Relaxed structures: Fm-3m KCl(100) on F-43m BAs(110)

5 cells of KCl(100) on 6 of BAs(110), with [031] along [001]; the film is strained by +2.8% and −3.1% in the plane and +0.3% along its normal. The learned potential PET-MAD placed the film on the substrate, for up to three pairs of terminations. DFT then relaxed up to 6 Å on each side of the interface, with the rest of the substrate held and the rest of the film rigid, and the same atoms of each slab alone.

The interface (84 As, 84 B, 30 Cl and 30 K atoms), relaxed in r2SCAN+rVV10:
228
Lattice="0 9.5609 0 -10.1409 0 0 0 0 56" pbc="T T F"
As -6.764 1.116 7.397
As -3.384 1.116 7.397
As -0.003 1.116 7.397
As -6.764 5.897 7.397
As -3.384 5.897 7.397
As -0.003 5.897 7.397
B -8.454 2.119 7.924
B -5.073 2.119 7.924
B -1.693 2.119 7.924
B -8.454 6.899 7.924
B -5.073 6.899 7.924
B -1.693 6.899 7.924
As -8.451 3.611 9.238
As -5.071 3.611 9.238
As -1.69 3.611 9.238
B -6.762 4.776 9.223
B -3.381 4.776 9.223
B -0.001 4.776 9.223
As -8.451 8.392 9.238
As -5.071 8.392 9.238
As -1.69 8.392 9.238
B -6.762 9.556 9.223
B -3.381 9.556 9.223
B -0.001 9.556 9.223
As -10.138 1.188 10.924
As -6.758 1.188 10.924
As -3.378 1.188 10.924
B -8.448 2.383 10.941
B -5.068 2.383 10.941
B -1.688 2.383 10.941
As -10.138 5.969 10.924
As -6.758 5.969 10.924
As -3.378 5.969 10.924
B -8.448 7.164 10.941
B -5.068 7.164 10.941
B -1.688 7.164 10.941
B -6.761 0 12.616
B -3.38 0 12.616
B 0 0 12.616
As -8.451 3.585 12.616
As -5.07 3.585 12.616
As -1.69 3.585 12.616
B -6.761 4.78 12.616
B -3.38 4.78 12.616
B 0 4.78 12.616
As -8.451 8.366 12.616
As -5.07 8.366 12.616
As -1.69 8.366 12.616
As -6.761 1.195 14.307
As -3.38 1.195 14.307
As 0 1.195 14.307
B -8.451 2.39 14.307
B -5.07 2.39 14.307
B -1.69 2.39 14.307
As -6.761 5.976 14.307
As -3.38 5.976 14.307
As 0 5.976 14.307
B -8.451 7.171 14.307
B -5.07 7.171 14.307
B -1.69 7.171 14.307
B -6.761 0 15.997
B -3.38 0 15.997
B 0 0 15.997
As -8.451 3.585 15.997
As -5.07 3.585 15.997
As -1.69 3.585 15.997
B -6.761 4.78 15.997
B -3.38 4.78 15.997
B 0 4.78 15.997
As -8.451 8.366 15.997
As -5.07 8.366 15.997
As -1.69 8.366 15.997
As -6.761 1.195 17.687
As -3.38 1.195 17.687
As 0 1.195 17.687
B -8.451 2.39 17.687
B -5.07 2.39 17.687
B -1.69 2.39 17.687
As -6.761 5.976 17.687
As -3.38 5.976 17.687
As 0 5.976 17.687
B -8.451 7.171 17.687
B -5.07 7.171 17.687
B -1.69 7.171 17.687
B -6.761 0 19.377
B -3.38 0 19.377
B 0 0 19.377
As -8.451 3.585 19.377
As -5.07 3.585 19.377
As -1.69 3.585 19.377
B -6.761 4.78 19.377
B -3.38 4.78 19.377
B 0 4.78 19.377
As -8.451 8.366 19.377
As -5.07 8.366 19.377
As -1.69 8.366 19.377
As -6.761 1.195 21.067
As -3.38 1.195 21.067
As 0 1.195 21.067
B -8.451 2.39 21.067
B -5.07 2.39 21.067
B -1.69 2.39 21.067
As -6.761 5.976 21.067
As -3.38 5.976 21.067
As 0 5.976 21.067
B -8.451 7.171 21.067
B -5.07 7.171 21.067
B -1.69 7.171 21.067
B -6.761 0 22.757
B -3.38 0 22.757
B 0 0 22.757
As -8.451 3.585 22.757
As -5.07 3.585 22.757
As -1.69 3.585 22.757
B -6.761 4.78 22.757
B -3.38 4.78 22.757
B 0 4.78 22.757
As -8.451 8.366 22.757
As -5.07 8.366 22.757
As -1.69 8.366 22.757
As -6.761 1.195 24.448
As -3.38 1.195 24.448
As 0 1.195 24.448
B -8.451 2.39 24.448
B -5.07 2.39 24.448
B -1.69 2.39 24.448
As -6.761 5.976 24.448
As -3.38 5.976 24.448
As 0 5.976 24.448
B -8.451 7.171 24.448
B -5.07 7.171 24.448
B -1.69 7.171 24.448
As -8.45 3.58 26.141
As -5.069 3.58 26.145
As -1.69 3.578 26.148
B -6.76 4.77 26.123
B -3.379 4.771 26.127
B 0.001 4.771 26.124
As -8.449 8.361 26.145
As -5.072 8.36 26.142
As -1.692 8.36 26.146
B -0.001 9.549 26.125
B -6.76 9.552 26.123
B -3.382 9.553 26.126
As -10.139 1.21 27.829
As -6.758 1.216 27.826
As -3.384 1.214 27.833
B -8.453 2.384 27.825
B -5.072 2.391 27.838
B -1.689 2.383 27.842
As -10.14 5.996 27.828
As -6.76 5.989 27.83
As -3.384 5.998 27.828
B -8.448 7.165 27.834
B -5.071 7.169 27.83
B -1.691 7.165 27.838
B -0.004 4.487 29.131
B -6.748 9.275 29.143
B -3.382 9.269 29.147
B -6.773 4.486 29.155
B -3.388 4.513 29.162
B -10.129 9.273 29.152
As -8.464 3.476 29.675
As -5.075 3.499 29.679
As -1.699 3.503 29.672
As -8.433 8.27 29.679
As -5.069 8.262 29.68
As -1.683 8.278 29.672
Cl -3.546 5.427 32.796
K -6.613 6.463 32.918
K -8.637 0.703 33.005
Cl -1.51 1.558 33.001
K -4.537 2.576 33.021
K -0.494 4.457 33.012
K -2.565 8.278 33.041
Cl -5.628 9.334 32.993
Cl -7.559 3.588 33.083
Cl -9.677 7.351 33.053
K -3.566 5.45 36.046
Cl -8.629 0.683 36.106
K -1.524 1.612 36.105
Cl -4.556 2.588 36.113
K -7.607 3.557 36.128
Cl -0.534 4.493 36.099
Cl -6.582 6.423 36.068
K -9.636 7.364 36.111
Cl -2.562 8.31 36.116
K -5.599 9.293 36.103
K -8.63 0.676 39.219
Cl -1.532 1.632 39.219
K -4.574 2.588 39.219
Cl -7.616 3.544 39.219
K -0.518 4.5 39.219
Cl -3.56 5.457 39.219
K -6.602 6.413 39.219
Cl -9.645 7.369 39.219
K -2.546 8.325 39.219
Cl -5.588 9.281 39.219
Cl -8.63 0.676 42.35
K -1.532 1.632 42.35
Cl -4.574 2.588 42.35
K -7.616 3.544 42.35
Cl -0.518 4.5 42.35
K -3.56 5.457 42.35
Cl -6.602 6.413 42.35
K -9.645 7.369 42.35
Cl -2.546 8.325 42.35
K -5.588 9.281 42.35
K -8.619 0.678 45.476
Cl -1.528 1.636 45.476
K -4.562 2.591 45.476
Cl -7.612 3.548 45.476
K -0.506 4.503 45.476
Cl -3.556 5.46 45.476
K -6.59 6.415 45.476
Cl -9.64 7.373 45.476
K -2.534 8.327 45.476
Cl -5.584 9.285 45.476
Cl -8.628 0.675 48.6
K -1.527 1.631 48.572
Cl -4.571 2.587 48.6
K -7.612 3.543 48.572
Cl -0.515 4.5 48.6
K -3.555 5.455 48.572
Cl -6.6 6.412 48.6
K -9.64 7.367 48.572
Cl -2.543 8.324 48.6
K -5.583 9.28 48.572

The strained slab of Fm-3m KCl(100) alone (30 Cl and 30 K atoms), relaxed in r2SCAN+rVV10:
60
Lattice="0 9.5609 0 -10.1409 0 0 0 0 28.8" pbc="T T F"
K -8.61 0.678 6.623
Cl -1.513 1.636 6.596
K -4.559 2.594 6.614
Cl -7.613 3.547 6.593
K -0.506 4.501 6.618
Cl -3.551 5.459 6.592
K -6.603 6.416 6.615
Cl -9.634 7.373 6.587
K -2.534 8.332 6.613
Cl -5.582 9.287 6.583
Cl -8.618 0.666 9.715
K -1.519 1.636 9.71
Cl -4.567 2.589 9.711
K -7.607 3.536 9.709
Cl -0.511 4.502 9.716
K -3.549 5.455 9.706
Cl -6.598 6.41 9.712
K -9.632 7.368 9.712
Cl -2.538 8.327 9.712
K -5.567 9.278 9.713
K -8.637 0.683 12.837
Cl -1.538 1.639 12.837
K -4.58 2.595 12.837
Cl -7.623 3.551 12.837
K -0.524 4.508 12.837
Cl -3.566 5.464 12.837
K -6.609 6.42 12.837
Cl -9.651 7.376 12.837
K -2.552 8.332 12.837
Cl -5.595 9.288 12.837
Cl -8.637 0.683 15.967
K -1.538 1.639 15.967
Cl -4.58 2.595 15.967
K -7.623 3.551 15.967
Cl -0.524 4.508 15.967
K -3.566 5.464 15.967
Cl -6.609 6.42 15.967
K -9.651 7.376 15.967
Cl -2.552 8.332 15.967
K -5.595 9.288 15.967
K -8.625 0.685 19.093
Cl -1.534 1.643 19.093
K -4.569 2.598 19.093
Cl -7.618 3.555 19.093
K -0.512 4.51 19.093
Cl -3.562 5.468 19.093
K -6.597 6.422 19.093
Cl -9.647 7.38 19.093
K -2.541 8.334 19.093
Cl -5.59 9.292 19.093
Cl -8.634 0.682 22.217
K -1.533 1.638 22.19
Cl -4.578 2.595 22.217
K -7.618 3.55 22.19
Cl -0.521 4.507 22.217
K -3.562 5.462 22.19
Cl -6.606 6.419 22.217
K -9.646 7.374 22.19
Cl -2.55 8.331 22.217
K -5.59 9.287 22.19
